Relaxed crystal structures

CsInO2 (P63/mmc), relaxed in r2SCAN:
{"group": "P6_3/mmc", "cell": {"a": 3.423, "c": 13.369}, "sites": [["Cs", "2c", "1/3", "2/3", 0.25], ["In", "2a", 0, 0, 0], ["O", "4f", "1/3", "2/3", 0.5814]]}

NaInO2 (I41/amd), relaxed in r2SCAN:
{"group": "I4_1/amd", "origin": 1, "cell": {"a": 4.534, "c": 9.401}, "sites": [["In", "4a", 0, 0, 0], ["Na", "4b", 0, 0, 0.5], ["O", "8e", 0, 0, 0.2261]]}
